Relaxed surfaces of Dy2Fe14Al3 (R3m)

Miller indices refer to the conventional cell with roughly a = 8.6 Å, c = 12.5 Å. A slab's termination, or an adsorbate's site, needn't be the most stable one. Unless it was free, the lattice is the bulk crystal's, which may come from another functional.

A (10-11) slab (6 Al, 4 Dy and 28 Fe atoms, net moment 70.6 μB), relaxed in r2SCAN with the first 13 atoms held:
38
Lattice="6.507 0 0 -0.8839 6.4467 0 0 0 27.1102" pbc="T T F"
Fe 0.721 1 11.713
Fe 4.73 5.597 11.713
Dy 2.883 3.161 11.989
Fe 3.234 0.075 12.051
Fe 5.988 3.232 12.051
Fe 5.142 1.191 13.04
Al 0.638 2.25 14.07
Dy 0.173 5.525 14.084
Al 3.481 5.509 14.07
Fe 3.116 1.329 14.439
Fe 4.73 3.179 14.439
Fe 2.351 3.625 15.317
Fe 5.534 0.849 15.655
Al 1.485 1.513 7.667
Al 4.326 4.77 7.667
Dy 1.009 4.796 7.788
Fe 4.024 0.588 8.091
Fe 5.587 2.38 8.091
Fe 3.245 2.845 8.924
Fe 6.38 0.111 9.227
Fe 2.368 0.814 9.904
Fe 0.739 2.676 9.873
Fe 5.138 3.99 9.904
Fe 3.072 5.351 9.873
Fe 4.852 1.443 10.503
Al 0.623 5.133 10.848
Fe 1.501 1.58 16.307
Fe -0.135 3.428 16.278
Fe 4.261 4.745 16.307
Fe 2.209 6.115 16.278
Fe 3.953 2.227 16.853
Al -0.245 5.889 17.255
Fe -0.192 1.783 18.071
Fe 3.831 6.395 18.071
Dy 2.037 3.899 18.346
Fe 2.394 0.849 18.414
Fe 5.108 3.959 18.414
Fe 4.251 1.968 19.399

A (10-11) slab (6 Al, 4 Dy and 28 Fe atoms, net moment 70.5 μB), relaxed in r2SCAN with the first 13 atoms held:
38
Lattice="6.507 0 0 -0.8839 6.4467 0 0 0 27.1522" pbc="T T F"
Fe 4.836 1.458 11.508
Al 0.638 5.119 11.865
Fe 0.721 1 12.743
Fe 4.73 5.597 12.743
Dy 2.883 3.161 13.019
Fe 3.234 0.075 13.082
Fe 5.988 3.232 13.082
Fe 5.142 1.191 14.07
Al 0.638 2.25 15.101
Dy 0.173 5.525 15.115
Al 3.481 5.509 15.101
Fe 3.116 1.329 15.47
Fe 4.73 3.179 15.47
Fe 6.022 0.423 7.82
Al 1.539 1.559 8.659
Al 4.288 4.71 8.659
Dy 0.985 4.816 8.754
Fe 4.017 0.564 9.143
Fe 5.61 2.39 9.143
Fe 3.229 2.859 9.957
Fe 6.409 0.085 10.255
Fe 2.37 0.806 10.931
Fe 0.76 2.679 10.906
Fe 5.147 3.99 10.931
Fe 3.072 5.33 10.906
Fe 2.375 3.604 16.35
Fe 5.517 0.863 16.663
Fe 1.501 1.555 17.323
Fe -0.124 3.431 17.299
Fe 4.286 4.748 17.323
Fe 2.207 6.104 17.299
Fe 3.946 2.234 17.952
Al -0.255 5.898 18.305
Fe -0.187 1.798 19.045
Fe 3.817 6.388 19.045
Dy 1.96 3.966 19.303
Fe 2.43 0.925 19.41
Fe 5.037 3.914 19.41

A (0001) slab (9 Al, 6 Dy and 42 Fe atoms, net moment 106.1 μB), relaxed in r2SCAN with the first 19 atoms held:
57
Lattice="8.5545 0 0 -4.2772 7.4084 0 0 0 26.8542" pbc="T T F"
Fe 0 4.939 11.906
Al 2.162 1.248 12.662
Al 6.392 1.248 12.662
Al 4.277 4.911 12.662
Fe -2.094 3.73 12.846
Fe 2.094 3.73 12.846
Fe 0 7.357 12.846
Fe 0 2.52 12.956
Fe -2.095 6.148 12.956
Fe 2.095 6.148 12.956
Fe 4.277 2.469 13.714
Dy 0 0 14.832
Fe 3.05 0.343 14.948
Fe 5.505 0.343 14.948
Fe 1.822 2.469 14.948
Fe 6.732 2.469 14.948
Fe 3.05 4.596 14.948
Fe 5.505 4.596 14.948
Dy 0 4.939 14.907
Fe 0 0 7.801
Al -2.093 3.731 8.435
Al 2.093 3.731 8.435
Al 0 7.356 8.435
Fe 0 2.36 8.619
Fe -2.234 6.229 8.619
Fe 2.234 6.229 8.619
Fe 2.091 1.207 8.874
Fe 6.464 1.207 8.874
Fe 4.277 4.994 8.874
Fe 0 4.939 9.405
Dy 4.277 2.469 10.615
Dy 0 0 10.728
Fe -1.222 2.811 10.707
Fe 1.222 2.811 10.707
Fe -2.454 4.945 10.707
Fe 2.454 4.945 10.707
Fe -1.232 7.061 10.707
Fe 1.232 7.061 10.707
Fe 4.277 2.469 16.122
Al 0 2.445 16.837
Al -2.159 6.186 16.837
Al 2.159 6.186 16.837
Fe 2.162 1.248 17.079
Fe 6.392 1.248 17.079
Fe 4.277 4.911 17.079
Fe 4.277 0.048 17.24
Fe 2.18 3.68 17.24
Fe 6.374 3.68 17.24
Fe 0 0 18.146
Dy 0 4.939 18.886
Dy 4.277 2.469 19.02
Fe -1.226 2.153 19.088
Fe 1.226 2.153 19.088
Fe -3.025 5.27 19.088
Fe 3.025 5.27 19.088
Fe -1.8 7.393 19.088
Fe 1.8 7.393 19.088

A (11-23) slab (12 Al, 8 Dy and 56 Fe atoms, net moment 142.1 μB), relaxed in r2SCAN with the first 27 atoms held:
76
Lattice="6.507 0 0 -0.8839 13.7083 0 0 0 27.8252" pbc="T T F"
Al 1.522 3.394 12.272
Dy 1.057 10.243 12.325
Al 4.365 10.236 12.306
Dy 3.766 1.124 12.378
Fe 5.142 12.599 12.388
Fe 0.365 1.157 12.467
Fe 2.389 5.721 12.451
Fe 3.234 7.988 12.529
Fe 5.614 3.407 13.272
Fe 4.836 6.024 13.257
Fe 0.721 7.341 13.271
Fe 3.116 12.067 13.69
Al 0.638 13.054 13.794
Fe 5.142 8.512 13.924
Fe 3.234 4.066 14.003
Fe 0.721 5.043 14.135
Fe 5.534 11.076 14.541
Fe 3.116 9.769 14.554
Fe 4.73 13.704 14.554
Dy 1.057 2.236 15.335
Al 4.365 2.228 15.316
Al 0.638 9.095 15.282
Fe 5.142 4.592 15.398
Dy 2.883 6.825 15.388
Fe 5.988 6.858 15.477
Fe 1.505 11.422 15.461
Fe 2.351 13.689 15.539
Fe 4.958 0.642 7.788
Al 2.309 1.654 7.819
Fe -0.636 10.874 7.942
Fe -0.044 2.242 8.588
Fe -0.124 13.37 8.569
Fe 3.967 12.111 8.654
Al 5.187 4.545 9.232
Al 1.48 11.378 9.234
Dy 1.896 4.559 9.375
Fe 5.964 6.899 9.386
Dy 3.722 9.12 9.413
Fe 3.231 0.028 9.458
Fe 4.109 2.276 9.508
Fe 0.102 9.245 9.627
Fe 5.73 0.318 10.309
Fe 1.611 1.687 10.296
Fe 5.587 11.388 10.282
Fe 4.04 6.349 10.716
Al 1.507 7.387 10.76
Fe 6.014 2.85 10.917
Fe 3.203 12.06 11.009
Fe 0.725 13.05 11.137
Fe 3.958 4.041 11.496
Fe -0.095 5.395 11.508
Fe 5.601 8.038 11.532
Fe 4.741 9.053 16.334
Fe 3.959 11.719 16.254
Fe -0.105 13.091 16.312
Fe 3.11 4.064 16.668
Al 0.658 5.092 16.803
Fe 5.172 0.494 16.927
Fe 2.362 9.751 17.009
Fe -0.191 10.767 17.068
Fe 3.078 1.71 17.52
Fe 5.506 3.105 17.492
Fe 4.738 5.79 17.532
Dy 0.285 8.001 18.201
Al 0.668 1.099 18.33
Fe 4.24 10.325 18.334
Dy 2.03 12.488 18.332
Fe 1.48 3.432 18.435
Al 3.549 7.885 18.35
Fe 5.164 12.539 18.452
Fe 2.426 5.631 18.562
Fe 4.741 1.203 19.178
Fe 3.974 3.743 19.186
Fe -0.278 5.066 19.235
Fe 2.503 1.924 19.939
Fe 6.258 2.84 20.023

A (01-12) slab (9 Al, 6 Dy and 42 Fe atoms, net moment 105.9 μB), relaxed in r2SCAN with the first 19 atoms held:
57
Lattice="6.507 0 0 0 8.5545 0 0 0 29.0332" pbc="T T F"
Dy 2.883 4.277 12.493
Fe 5.988 4.277 12.588
Fe 3.116 1.227 12.748
Fe 3.116 7.327 12.748
Fe 5.534 0 13.196
Al 0.638 2.115 13.193
Al 0.638 6.44 13.193
Fe 4.73 2.455 14.132
Fe 4.73 6.099 14.132
Fe 1.505 0 14.178
Fe 3.952 0 15.04
Fe 2.351 2.095 15.049
Fe 2.351 6.46 15.049
Fe 6.344 1.228 15.517
Fe 6.344 7.327 15.517
Al 3.481 4.277 15.631
Dy 0.173 4.277 15.652
Fe 4.258 2.094 16.54
Fe 4.258 6.46 16.54
Dy 3.62 0 7.853
Fe 0.122 0 8.048
Fe 3.969 3.07 8.031
Fe 3.969 5.485 8.031
Al 1.399 2.172 8.346
Al 1.399 6.382 8.346
Fe 6.296 4.277 8.455
Fe 5.547 1.844 9.255
Fe 5.547 6.71 9.255
Fe 2.308 4.277 9.354
Fe 3.22 2.186 10.212
Fe 3.22 6.368 10.212
Fe 4.819 4.277 10.28
Fe 0.709 3.031 10.716
Fe 0.709 5.523 10.716
Dy 1.057 0 10.784
Al 4.387 0 10.784
Fe 5.138 2.167 11.728
Fe 5.138 6.387 11.728
Dy 2.006 0 17.329
Fe 5.093 0 17.413
Fe 2.25 3.04 17.568
Fe 2.25 5.514 17.568
Al 6.277 2.153 17.994
Fe 4.645 4.277 18.014
Al 6.277 6.401 17.994
Fe 3.873 1.771 19.003
Fe 0.627 4.277 18.966
Fe 3.873 6.783 19.003
Fe 1.472 2.158 19.843
Fe 3.045 4.277 19.844
Fe 1.472 6.396 19.843
Fe 5.447 3.063 20.265
Fe 5.447 5.492 20.265
Dy 5.85 0 20.415
Al 2.635 0 20.537
Fe 3.317 2.345 21.293
Fe 3.317 6.21 21.293
